Relaxed crystal structures

Ge3SiO8 (Immm), relaxed in HSEsol:
{"group": "Immm", "cell": {"a": 5.602, "b": 6.099, "c": 6.118}, "sites": [["Ge", "2a", 0, 0, 0], ["Ge", "4f", 0.2498, 0.5, 0], ["Si", "2b", 0, 0.5, 0.5], ["O", "4g", 0, 0.3034, 0], ["O", "4h", 0, 0.1996, 0.5], ["O", "8m", 0.2614, 0, 0.1899]]}

Ge3SiO8 (P-4), relaxed in r2SCAN:
{"group": "P-4", "cell": {"a": 4.985, "c": 7.534}, "sites": [["Si", "1a", 0, 0, 0], ["Ge", "1d", 0.5, 0.5, 0.5], ["Ge", "2g", 0, 0.5, 0.2427], ["O", "4h", 0.1346, 0.2391, 0.1166], ["O", "4h", 0.251, 0.6501, 0.3706]]}

Ge3SiO8 (P21/c), relaxed in r2SCANh:
{"group": "P2_1/c", "cell": {"a": 5.167, "b": 4.341, "c": 9.477, "beta": 95.78}, "sites": [["Si", "2a", 0, 0, 0], ["Ge", "2d", 0.5, 0, 0.5], ["Ge", "4e", 0.7548, -0.0039, 0.2502], ["O", "4e", 0.2247, 0.2926, 0.0747], ["O", "4e", 0.9749, 0.3086, 0.3328], ["O", "4e", 0.7404, 0.3105, 0.5728], ["O", "4e", 0.476, 0.3141, 0.8249]]}

TiGe3O8 (Immm), relaxed in r2SCAN:
{"group": "Immm", "cell": {"a": 5.806, "b": 6.331, "c": 6.296}, "sites": [["Ge", "2a", 0, 0, 0], ["Ge", "4f", 0.2522, 0.5, 0], ["Ti", "2b", 0, 0.5, 0.5], ["O", "4g", 0, 0.3073, 0], ["O", "4h", 0, 0.1918, 0.5], ["O", "8m", 0.2435, 0, 0.1969]]}
